Relaxed structures from a DFT study of Ge on Ni's site at the 1/2⟨110⟩ edge dislocation in Ni (Fm-3m)

They can include metastable forms and reference structures, such as a clean host or a free molecule. Learned potentials proposed many of the starting structures, and made any amorphous part.

The defect in the dipole's cell (GeNi743, net moment 476.1 μB), relaxed in RPBE with the first 506 atoms held:
744
Lattice="39.1815 0 0 0.065 24.6281 2.177 0 0 8.7077" pbc="T T T"
Ni 5.108 1.244 0.644
Ni 7.734 1.296 0.631
Ni 10.379 1.299 0.629
Ni 13.014 1.258 0.639
Ni 28.683 6.847 0.636
Ni 23.668 6.92 0.636
Ni 26.174 6.865 0.636
Ni 31.193 6.863 0.636
Ni 33.701 6.915 0.635
Ni 21.172 7.009 0.636
Ni 36.202 7.001 0.634
Ni 18.698 7.128 0.649
Ni 38.684 7.111 0.64
Ni 18.248 1.038 0.679
Ni 39.068 1.021 0.682
Ni 2.495 1.144 0.663
Ni 15.633 1.165 0.658
Ni 1.95 7.242 0.672
Ni 16.267 7.271 0.694
Ni 4.35 7.377 0.751
Ni 13.881 7.39 0.792
Ni 6.726 7.414 0.866
Ni 9.112 7.386 0.933
Ni 11.504 7.396 0.901
Ni 17.029 3.124 1.344
Ni 3.725 3.226 1.322
Ni 14.4 3.247 1.309
Ni 6.372 3.305 1.284
Ni 9.052 3.316 1.261
Ni 11.738 3.307 1.273
Ni 22.227 2.881 1.39
Ni 35.106 2.874 1.392
Ni 19.637 2.994 1.37
Ni 37.691 2.981 1.375
Ni 1.107 3.103 1.352
Ni 24.971 8.947 1.364
Ni 27.45 8.913 1.356
Ni 29.931 8.911 1.356
Ni 32.411 8.943 1.363
Ni 22.498 9.021 1.375
Ni 34.887 9.013 1.372
Ni 20.04 9.131 1.393
Ni 37.35 9.117 1.386
Ni 0.614 9.246 1.412
Ni 17.6 9.268 1.424
Ni 3.046 9.382 1.454
Ni 15.171 9.404 1.471
Ni 5.475 9.473 1.51
Ni 12.743 9.474 1.529
Ni 0.458 15.472 1.48
Ni 17.768 15.489 1.479
Ni 2.919 15.581 1.495
Ni 15.308 15.595 1.495
Ni 5.393 15.655 1.505
Ni 7.874 15.692 1.512
Ni 10.355 15.694 1.513
Ni 12.835 15.663 1.506
Ni 7.901 9.487 1.557
Ni 10.321 9.48 1.565
Ni 7.706 5.32 1.839
Ni 10.4 5.315 1.826
Ni 4.979 5.29 1.928
Ni 13.115 5.297 1.888
Ni 18.449 5.08 2.047
Ni 2.304 5.186 2.016
Ni 15.824 5.208 1.991
Ni 26.131 4.813 2.101
Ni 28.675 4.793 2.104
Ni 31.219 4.811 2.102
Ni 23.583 4.872 2.093
Ni 33.765 4.868 2.095
Ni 21.026 4.964 2.076
Ni 36.318 4.956 2.081
Ni 38.884 5.065 2.058
Ni 21.322 11.14 2.126
Ni 36.073 11.129 2.122
Ni 38.519 11.255 2.146
Ni 6.521 23.87 2.143
Ni 9.123 23.899 2.14
Ni 11.729 23.88 2.143
Ni 18.88 11.273 2.152
Ni 1.777 11.389 2.175
Ni 16.441 11.41 2.183
Ni 4.22 11.498 2.208
Ni 13.998 11.509 2.219
Ni 6.668 11.551 2.242
Ni 1.602 17.592 2.234
Ni 16.632 17.608 2.233
Ni 4.101 17.68 2.233
Ni 6.608 17.737 2.232
Ni 11.627 17.743 2.233
Ni 14.134 17.693 2.233
Ni 9.118 17.758 2.233
Ni 19.539 23.582 2.188
Ni 37.903 23.568 2.189
Ni 1.325 23.69 2.171
Ni 16.931 23.709 2.169
Ni 3.924 23.797 2.155
Ni 14.329 23.814 2.152
Ni 9.111 11.559 2.261
Ni 11.552 11.55 2.251
Ni 1.19 1.083 2.85
Ni 16.941 1.103 2.846
Ni 3.801 1.199 2.83
Ni 14.324 1.217 2.825
Ni 6.419 1.277 2.813
Ni 9.055 1.302 2.806
Ni 11.7 1.285 2.81
Ni 29.938 6.85 2.813
Ni 24.92 6.888 2.813
Ni 27.428 6.852 2.813
Ni 32.447 6.885 2.813
Ni 22.418 6.961 2.812
Ni 34.953 6.954 2.812
Ni 19.931 7.065 2.817
Ni 37.446 7.053 2.812
Ni 0.732 7.174 2.829
Ni 17.476 7.196 2.843
Ni 19.554 0.973 2.865
Ni 37.765 0.959 2.868
Ni 3.156 7.313 2.882
Ni 15.07 7.342 2.914
Ni 20.15 13.279 2.883
Ni 37.253 13.266 2.881
Ni 0.512 13.399 2.909
Ni 17.709 13.417 2.911
Ni 2.961 13.516 2.931
Ni 15.26 13.531 2.935
Ni 5.305 19.762 2.947
Ni 7.85 19.805 2.942
Ni 10.393 19.809 2.942
Ni 12.938 19.773 2.947
Ni 5.539 7.412 2.986
Ni 12.693 7.405 3.028
Ni 5.42 13.593 2.951
Ni 7.882 13.627 2.967
Ni 10.342 13.628 2.97
Ni 12.802 13.6 2.956
Ni 0.195 19.583 2.977
Ni 18.051 19.599 2.978
Ni 2.755 19.685 2.958
Ni 15.489 19.701 2.958
Ni 7.917 7.398 3.088
Ni 10.31 7.385 3.107
Ni 7.709 3.316 3.446
Ni 10.396 3.313 3.439
Ni 38.988 3.041 3.541
Ni 18.335 3.058 3.535
Ni 2.413 3.166 3.515
Ni 15.718 3.189 3.505
Ni 5.044 3.275 3.48
Ni 13.074 3.287 3.467
Ni 26.21 8.926 3.536
Ni 28.69 8.908 3.532
Ni 31.171 8.923 3.536
Ni 23.733 8.979 3.546
Ni 33.65 8.973 3.544
Ni 20.934 2.935 3.558
Ni 36.397 2.925 3.561
Ni 21.267 9.072 3.56
Ni 36.121 9.061 3.555
Ni 18.818 9.197 3.583
Ni 38.576 9.179 3.574
Ni 1.832 9.315 3.608
Ni 16.385 9.34 3.623
Ni 18.992 15.424 3.644
Ni 38.416 15.409 3.645
Ni 3.975 21.765 3.647
Ni 6.55 21.832 3.638
Ni 11.697 21.841 3.638
Ni 14.274 21.78 3.647
Ni 9.123 21.859 3.636
Ni 4.26 9.437 3.658
Ni 13.957 9.45 3.677
Ni 6.689 9.487 3.714
Ni 9.111 9.482 3.743
Ni 11.531 9.481 3.729
Ni 1.686 15.53 3.666
Ni 16.54 15.546 3.665
Ni 4.155 15.623 3.677
Ni 14.072 15.634 3.678
Ni 6.633 15.678 3.686
Ni 9.115 15.697 3.69
Ni 11.595 15.683 3.687
Ni 1.394 21.666 3.663
Ni 16.857 21.684 3.663
Ni 9.055 5.318 4.001
Ni 11.751 5.312 4.023
Ni 6.346 5.315 4.052
Ni 14.48 5.262 4.12
Ni 19.742 5.019 4.241
Ni 37.598 5.008 4.248
Ni 0.997 5.125 4.218
Ni 17.145 5.144 4.201
Ni 3.63 5.245 4.156
Ni 24.858 4.838 4.275
Ni 27.404 4.798 4.28
Ni 29.947 4.797 4.28
Ni 32.491 4.835 4.277
Ni 22.306 4.915 4.263
Ni 35.04 4.909 4.266
Ni 22.548 11.086 4.291
Ni 34.847 11.077 4.288
Ni 20.1 11.204 4.315
Ni 37.297 11.19 4.31
Ni 0.557 11.322 4.337
Ni 17.661 11.343 4.344
Ni 2.625 23.747 4.339
Ni 5.222 23.839 4.325
Ni 15.63 23.765 4.337
Ni 7.821 23.89 4.318
Ni 10.426 23.895 4.318
Ni 13.029 23.852 4.323
Ni 2.998 11.449 4.368
Ni 5.444 11.532 4.402
Ni 12.774 11.536 4.413
Ni 15.22 11.467 4.377
Ni 7.89 11.559 4.431
Ni 10.331 11.557 4.436
Ni 0.359 17.538 4.409
Ni 2.849 17.64 4.411
Ni 17.874 17.554 4.407
Ni 5.354 17.713 4.409
Ni 12.881 17.723 4.41
Ni 15.385 17.654 4.41
Ni 7.863 17.752 4.409
Ni 10.373 17.755 4.41
Ni 18.234 23.647 4.355
Ni 39.206 23.63 4.357
Ni 18.248 1.038 5.032
Ni 39.068 1.021 5.036
Ni 2.495 1.144 5.017
Ni 5.109 1.244 4.998
Ni 15.633 1.165 5.012
Ni 7.734 1.296 4.985
Ni 10.379 1.299 4.983
Ni 13.014 1.258 4.993
Ni 28.683 6.847 4.99
Ni 23.668 6.92 4.989
Ni 26.174 6.865 4.99
Ni 31.193 6.863 4.99
Ni 33.701 6.915 4.989
Ni 21.172 7.009 4.99
Ni 36.202 7.001 4.988
Ni 18.698 7.128 5.003
Ni 38.684 7.111 4.994
Ni 1.95 7.242 5.026
Ni 16.267 7.271 5.048
Ni 4.35 7.376 5.105
Ni 13.881 7.39 5.146
Ni 18.93 13.349 5.075
Ni 38.473 13.333 5.073
Ni 1.735 13.461 5.097
Ni 16.486 13.479 5.1
Ni 4.189 13.56 5.118
Ni 6.651 13.615 5.137
Ni 9.112 13.63 5.148
Ni 11.572 13.618 5.142
Ni 14.032 13.571 5.123
Ni 1.477 19.636 5.143
Ni 4.031 19.727 5.128
Ni 14.212 19.741 5.128
Ni 16.768 19.653 5.144
Ni 6.578 19.788 5.12
Ni 9.122 19.812 5.119
Ni 11.665 19.796 5.121
Ni 6.726 7.414 5.22
Ni 9.112 7.386 5.287
Ni 11.504 7.395 5.255
Ni 6.372 3.305 5.638
Ni 9.051 3.316 5.615
Ni 11.738 3.307 5.626
Ni 22.227 2.881 5.744
Ni 35.106 2.874 5.746
Ni 19.637 2.994 5.724
Ni 37.691 2.981 5.728
Ni 1.107 3.103 5.706
Ni 17.029 3.124 5.698
Ni 3.725 3.226 5.675
Ni 14.4 3.247 5.663
Ni 24.971 8.947 5.717
Ni 27.45 8.913 5.71
Ni 29.931 8.911 5.71
Ni 32.411 8.943 5.716
Ni 22.498 9.021 5.729
Ni 34.887 9.013 5.726
Ni 20.04 9.131 5.746
Ni 37.35 9.117 5.739
Ni 0.614 9.246 5.765
Ni 17.6 9.268 5.778
Ni 3.046 9.382 5.808
Ni 15.171 9.404 5.825
Ni 0.458 15.472 5.834
Ni 17.768 15.489 5.833
Ni 2.919 15.581 5.849
Ni 15.308 15.595 5.849
Ni 0.1 21.609 5.85
Ni 18.153 21.625 5.85
Ni 2.686 21.719 5.832
Ni 15.564 21.736 5.831
Ni 5.263 21.803 5.819
Ni 12.985 21.815 5.818
Ni 7.837 21.851 5.813
Ni 10.41 21.855 5.814
Ni 5.475 9.473 5.864
Ni 7.901 9.487 5.911
Ni 10.321 9.48 5.919
Ni 12.743 9.474 5.883
Ni 5.393 15.655 5.858
Ni 7.874 15.692 5.866
Ni 10.355 15.694 5.867
Ni 12.835 15.663 5.86
Ni 7.706 5.32 6.193
Ni 10.4 5.315 6.18
Ni 13.115 5.297 6.241
Ni 15.824 5.208 6.345
Ni 4.98 5.29 6.282
Ni 23.583 4.872 6.447
Ni 33.765 4.868 6.449
Ni 21.026 4.964 6.43
Ni 36.318 4.956 6.435
Ni 18.449 5.08 6.401
Ni 38.884 5.065 6.412
Ni 2.304 5.186 6.37
Ni 26.131 4.813 6.455
Ni 28.675 4.793 6.458
Ni 31.219 4.811 6.456
Ni 21.322 11.14 6.479
Ni 36.073 11.129 6.476
Ni 18.88 11.273 6.506
Ni 38.519 11.255 6.5
Ni 1.777 11.389 6.529
Ni 16.441 11.41 6.537
Ni 19.539 23.582 6.542
Ni 37.903 23.568 6.542
Ni 1.325 23.69 6.525
Ni 16.931 23.709 6.523
Ni 3.924 23.797 6.508
Ni 14.329 23.814 6.506
Ni 6.521 23.87 6.497
Ni 9.123 23.899 6.494
Ni 11.729 23.88 6.496
Ni 4.22 11.498 6.562
Ni 13.998 11.509 6.572
Ni 6.668 11.551 6.596
Ni 9.111 11.559 6.614
Ni 11.552 11.55 6.605
Ni 1.602 17.592 6.588
Ni 16.632 17.608 6.587
Ni 4.101 17.68 6.587
Ni 6.608 17.737 6.586
Ni 11.627 17.743 6.587
Ni 14.134 17.693 6.587
Ni 9.118 17.758 6.587
Ni 19.554 0.973 7.219
Ni 37.765 0.959 7.222
Ni 1.19 1.083 7.204
Ni 16.941 1.103 7.2
Ni 3.801 1.199 7.184
Ni 14.324 1.217 7.179
Ni 6.419 1.277 7.167
Ni 9.056 1.302 7.16
Ni 11.699 1.285 7.164
Ni 29.938 6.85 7.167
Ni 24.92 6.888 7.167
Ni 27.428 6.852 7.167
Ni 32.447 6.885 7.167
Ni 22.418 6.961 7.166
Ni 34.953 6.954 7.166
Ni 19.931 7.065 7.171
Ni 37.446 7.053 7.167
Ni 0.732 7.174 7.183
Ni 17.476 7.196 7.197
Ni 3.156 7.313 7.236
Ni 20.15 13.279 7.237
Ni 37.253 13.266 7.235
Ni 15.07 7.342 7.268
Ni 5.539 7.412 7.34
Ni 0.512 13.399 7.263
Ni 17.709 13.417 7.265
Ni 2.961 13.516 7.285
Ni 15.26 13.531 7.289
Ni 5.42 13.593 7.305
Ni 7.882 13.627 7.321
Ni 10.342 13.628 7.324
Ni 12.802 13.6 7.31
Ni 0.195 19.583 7.331
Ni 18.051 19.599 7.332
Ni 2.755 19.685 7.312
Ni 15.489 19.701 7.312
Ni 5.305 19.762 7.3
Ni 7.85 19.805 7.296
Ni 10.393 19.809 7.296
Ni 12.938 19.773 7.301
Ni 7.917 7.398 7.442
Ni 12.694 7.405 7.382
Ni 10.31 7.385 7.461
Ni 5.044 3.275 7.834
Ni 7.709 3.316 7.8
Ni 10.396 3.314 7.793
Ni 13.074 3.287 7.821
Ni 20.934 2.935 7.912
Ni 36.397 2.925 7.915
Ni 38.988 3.041 7.895
Ni 18.335 3.058 7.889
Ni 2.413 3.167 7.869
Ni 15.718 3.19 7.859
Ni 26.21 8.926 7.89
Ni 28.69 8.908 7.886
Ni 31.171 8.923 7.89
Ni 23.733 8.979 7.9
Ni 33.65 8.973 7.898
Ni 21.267 9.072 7.914
Ni 36.121 9.061 7.909
Ni 18.818 9.197 7.937
Ni 38.576 9.179 7.928
Ni 1.832 9.315 7.962
Ni 16.385 9.34 7.977
Ni 4.26 9.437 8.012
Ni 13.957 9.45 8.031
Ni 18.992 15.424 7.998
Ni 38.416 15.409 7.999
Ni 1.686 15.53 8.02
Ni 16.54 15.546 8.019
Ni 4.155 15.623 8.031
Ni 14.072 15.634 8.032
Ni 6.633 15.678 8.04
Ni 9.115 15.697 8.045
Ni 11.595 15.683 8.042
Ni 1.394 21.666 8.017
Ni 16.857 21.684 8.016
Ni 3.975 21.765 8.001
Ni 6.55 21.832 7.992
Ni 11.697 21.841 7.992
Ni 14.274 21.78 8.001
Ni 9.123 21.859 7.99
Ni 6.689 9.487 8.068
Ni 9.111 9.482 8.098
Ni 11.531 9.481 8.083
Ni 6.346 5.315 8.406
Ni 9.054 5.318 8.355
Ni 11.751 5.312 8.377
Ni 3.63 5.245 8.51
Ni 14.48 5.262 8.474
Ni 24.858 4.838 8.629
Ni 27.404 4.798 8.634
Ni 29.947 4.797 8.635
Ni 32.491 4.835 8.631
Ni 22.306 4.915 8.617
Ni 35.04 4.909 8.62
Ni 19.742 5.019 8.595
Ni 37.598 5.008 8.602
Ni 0.997 5.125 8.572
Ni 17.145 5.144 8.556
Ni 22.548 11.086 8.645
Ni 34.847 11.077 8.642
Ni 20.1 11.204 8.669
Ni 37.297 11.19 8.664
Ni 0.557 11.322 8.691
Ni 17.661 11.343 8.698
Ni 2.998 11.449 8.722
Ni 15.22 11.467 8.731
Ni 18.234 23.647 8.709
Ni 39.206 23.63 8.711
Ni 2.625 23.747 8.694
Ni 5.222 23.839 8.679
Ni 15.63 23.765 8.691
Ni 7.821 23.89 8.672
Ni 10.426 23.895 8.672
Ni 13.029 23.852 8.677
Ni 5.444 11.532 8.757
Ni 12.774 11.536 8.767
Ni 7.89 11.559 8.785
Ni 10.331 11.557 8.79
Ni 0.359 17.538 8.763
Ni 2.85 17.64 8.765
Ni 17.874 17.554 8.761
Ni 5.354 17.713 8.763
Ni 12.881 17.723 8.764
Ni 15.385 17.654 8.764
Ni 7.863 17.752 8.763
Ni 10.373 17.755 8.764
Ni 18.93 13.349 9.429
Ni 38.473 13.333 9.427
Ni 1.735 13.461 9.452
Ni 16.486 13.479 9.454
Ni 4.189 13.56 9.472
Ni 6.651 13.615 9.491
Ni 9.112 13.63 9.502
Ni 11.572 13.618 9.496
Ni 14.032 13.571 9.477
Ni 1.477 19.636 9.497
Ni 4.031 19.727 9.482
Ni 14.212 19.741 9.482
Ni 16.768 19.653 9.498
Ni 6.578 19.788 9.475
Ni 9.121 19.812 9.473
Ni 11.665 19.796 9.475
Ni 0.1 21.609 10.204
Ni 18.153 21.625 10.204
Ni 2.686 21.719 10.186
Ni 15.564 21.736 10.185
Ni 5.263 21.803 10.173
Ni 12.985 21.815 10.173
Ni 7.837 21.851 10.168
Ni 10.41 21.855 10.168
Ni 26.061 0.73 0.721
Ni 28.665 0.7 0.723
Ni 31.267 0.727 0.721
Ni 23.459 0.804 0.713
Ni 33.866 0.798 0.714
Ni 20.857 0.912 0.697
Ni 36.464 0.901 0.699
Ni 29.955 2.749 1.407
Ni 24.807 2.797 1.402
Ni 27.383 2.75 1.407
Ni 32.528 2.794 1.403
Ni 25.066 15.128 1.351
Ni 32.338 15.121 1.355
Ni 22.64 15.217 1.407
Ni 34.765 15.21 1.41
Ni 37.195 15.343 1.453
Ni 20.211 15.355 1.451
Ni 28.703 17.236 1.934
Ni 26.312 17.183 1.987
Ni 31.093 17.172 1.997
Ni 23.774 11.041 2.103
Ni 26.234 10.988 2.084
Ni 28.695 10.972 2.076
Ni 31.156 10.984 2.084
Ni 33.618 11.034 2.102
Ni 23.941 17.226 2.101
Ni 33.464 17.22 2.111
Ni 35.861 17.347 2.191
Ni 21.548 17.355 2.186
Ni 19.109 17.493 2.223
Ni 38.304 17.478 2.226
Ni 27.403 23.302 2.231
Ni 30.05 23.3 2.231
Ni 24.768 23.359 2.225
Ni 32.682 23.355 2.224
Ni 35.295 23.45 2.206
Ni 22.151 23.458 2.207
Ni 27.478 13.044 2.791
Ni 29.919 13.041 2.792
Ni 25.033 13.07 2.817
Ni 32.366 13.063 2.818
Ni 27.363 0.709 2.899
Ni 29.966 0.708 2.899
Ni 24.76 0.761 2.895
Ni 32.566 0.757 2.895
Ni 35.165 0.847 2.884
Ni 22.158 0.855 2.883
Ni 34.812 13.142 2.851
Ni 22.588 13.151 2.851
Ni 20.635 19.478 3.012
Ni 36.798 19.466 3.008
Ni 23.268 19.357 3.08
Ni 34.174 19.35 3.07
Ni 25.94 19.284 3.169
Ge 28.722 19.288 3.222
Ni 31.506 19.276 3.158
Ni 26.281 15.114 3.503
Ni 28.701 15.119 3.482
Ni 31.122 15.107 3.507
Ni 28.669 2.744 3.585
Ni 23.519 2.834 3.573
Ni 26.096 2.768 3.582
Ni 31.241 2.766 3.583
Ni 33.815 2.83 3.575
Ni 23.853 15.162 3.557
Ni 33.551 15.155 3.56
Ni 21.426 15.283 3.608
Ni 35.979 15.274 3.61
Ni 24.692 21.331 3.748
Ni 32.753 21.325 3.744
Ni 22.059 21.436 3.712
Ni 35.381 21.427 3.71
Ni 37.986 21.55 3.684
Ni 19.45 21.564 3.685
Ni 27.364 21.279 3.77
Ni 30.085 21.274 3.769
Ni 27.497 17.203 4.136
Ni 29.907 17.197 4.141
Ni 25.122 17.188 4.223
Ni 32.282 17.178 4.234
Ni 25.004 11.009 4.27
Ni 27.465 10.977 4.255
Ni 29.925 10.975 4.255
Ni 32.387 11.004 4.27
Ni 22.746 17.282 4.326
Ni 34.66 17.277 4.334
Ni 20.334 17.426 4.387
Ni 37.078 17.415 4.39
Ni 26.08 23.325 4.406
Ni 28.727 23.293 4.407
Ni 31.372 23.322 4.405
Ni 23.457 23.404 4.393
Ni 33.991 23.398 4.392
Ni 20.844 23.519 4.374
Ni 36.6 23.508 4.374
Ni 28.699 13.041 4.964
Ni 31.142 13.047 4.98
Ni 23.81 13.103 5.011
Ni 26.256 13.052 4.978
Ni 33.589 13.096 5.012
Ni 21.368 13.212 5.045
Ni 36.033 13.201 5.043
Ni 26.06 0.73 5.076
Ni 28.664 0.703 5.077
Ni 31.268 0.728 5.076
Ni 23.459 0.803 5.067
Ni 33.866 0.798 5.068
Ni 20.857 0.911 5.051
Ni 36.464 0.901 5.053
Ni 21.946 19.415 5.218
Ni 35.49 19.405 5.211
Ni 19.337 19.54 5.169
Ni 38.092 19.525 5.167
Ni 24.638 19.312 5.315
Ni 32.809 19.306 5.303
Ni 27.364 19.287 5.4
Ni 30.079 19.282 5.398
Ni 25.068 15.13 5.706
Ni 27.492 15.116 5.666
Ni 29.91 15.111 5.668
Ni 32.335 15.122 5.71
Ni 24.807 2.797 5.756
Ni 27.382 2.751 5.761
Ni 29.955 2.75 5.761
Ni 32.528 2.794 5.757
Ni 22.64 15.216 5.761
Ni 34.764 15.209 5.764
Ni 37.195 15.343 5.807
Ni 20.211 15.355 5.805
Ni 26.029 21.3 5.938
Ni 31.418 21.295 5.935
Ni 23.376 21.374 5.905
Ni 34.067 21.368 5.901
Ni 20.753 21.498 5.874
Ni 36.684 21.487 5.873
Ni 28.725 21.293 5.97
Ni 26.314 17.198 6.342
Ni 28.703 17.212 6.3
Ni 26.234 10.988 6.438
Ni 28.695 10.972 6.429
Ni 31.156 10.984 6.438
Ni 31.09 17.187 6.352
Ni 23.775 11.041 6.457
Ni 33.618 11.034 6.456
Ni 23.94 17.223 6.454
Ni 33.465 17.216 6.464
Ni 35.861 17.347 6.545
Ni 21.548 17.355 6.54
Ni 19.109 17.493 6.577
Ni 38.304 17.478 6.58
Ni 27.399 23.306 6.582
Ni 30.054 23.305 6.582
Ni 24.768 23.357 6.578
Ni 32.682 23.352 6.576
Ni 35.295 23.449 6.56
Ni 22.151 23.457 6.561
Ni 27.478 13.045 7.145
Ni 29.919 13.042 7.146
Ni 24.759 0.762 7.249
Ni 32.567 0.758 7.25
Ni 35.164 0.846 7.238
Ni 22.159 0.854 7.237
Ni 25.034 13.071 7.171
Ni 32.365 13.065 7.172
Ni 34.812 13.143 7.205
Ni 22.588 13.151 7.205
Ni 27.362 0.71 7.254
Ni 29.967 0.709 7.254
Ni 34.165 19.349 7.424
Ni 23.277 19.356 7.434
Ni 20.636 19.478 7.366
Ni 36.797 19.466 7.362
Ni 25.996 19.291 7.537
Ni 31.451 19.285 7.528
Ni 28.722 19.284 7.586
Ni 28.701 15.116 7.839
Ni 28.669 2.744 7.939
Ni 23.518 2.836 7.928
Ni 26.096 2.768 7.936
Ni 31.241 2.766 7.937
Ni 33.816 2.83 7.929
Ni 26.281 15.119 7.859
Ni 31.122 15.112 7.862
Ni 23.854 15.163 7.911
Ni 33.551 15.156 7.914
Ni 21.427 15.284 7.962
Ni 35.979 15.274 7.964
Ni 37.985 21.549 8.038
Ni 19.451 21.563 8.038
Ni 24.696 21.328 8.097
Ni 27.37 21.286 8.124
Ni 30.079 21.282 8.122
Ni 32.749 21.323 8.093
Ni 22.062 21.434 8.065
Ni 35.379 21.426 8.063
Ni 27.506 17.21 8.48
Ni 29.899 17.203 8.485
Ni 25.004 11.009 8.624
Ni 27.465 10.977 8.609
Ni 29.925 10.975 8.609
Ni 32.387 11.004 8.624
Ni 25.128 17.195 8.573
Ni 32.276 17.185 8.584
Ni 22.749 17.283 8.68
Ni 34.657 17.277 8.688
Ni 20.335 17.426 8.741
Ni 37.077 17.414 8.744
Ni 23.459 23.402 8.746
Ni 33.988 23.396 8.746
Ni 20.844 23.519 8.728
Ni 36.6 23.508 8.728
Ni 26.083 23.325 8.759
Ni 28.727 23.301 8.755
Ni 31.368 23.322 8.759
Ni 28.699 13.041 9.318
Ni 31.142 13.047 9.333
Ni 26.257 13.053 9.332
Ni 23.81 13.103 9.365
Ni 33.59 13.096 9.365
Ni 21.368 13.212 9.398
Ni 36.033 13.201 9.397
Ni 19.337 19.54 9.523
Ni 38.093 19.525 9.52
Ni 32.821 19.308 9.645
Ni 21.945 19.414 9.57
Ni 35.492 19.405 9.563
Ni 24.626 19.314 9.658
Ni 27.338 19.285 9.74
Ni 30.108 19.279 9.735
Ni 27.492 15.117 10.02
Ni 29.91 15.112 10.022
Ni 20.754 21.498 10.228
Ni 36.685 21.487 10.226
Ni 26.019 21.305 10.288
Ni 28.725 21.291 10.281
Ni 31.429 21.299 10.285
Ni 23.374 21.375 10.259
Ni 34.069 21.369 10.256
